Relaxed crystal structures

CsNi2P2 (I4/mmm), relaxed in r2SCAN+rVV10:
{"group": "I4/mmm", "cell": {"a": 3.864, "c": 13.726}, "sites": [["Cs", "2a", 0, 0, 0], ["Ni", "4d", 0, 0.5, 0.25], ["P", "4e", 0, 0, 0.3273]]}

CsCo2P2 (I4/mmm), relaxed in r2SCAN+rVV10:
{"group": "I4/mmm", "cell": {"a": 3.654, "c": 14.448}, "sites": [["Cs", "2a", 0, 0, 0], ["Co", "4d", 0, 0.5, 0.25], ["P", "4e", 0, 0, 0.3321]]}
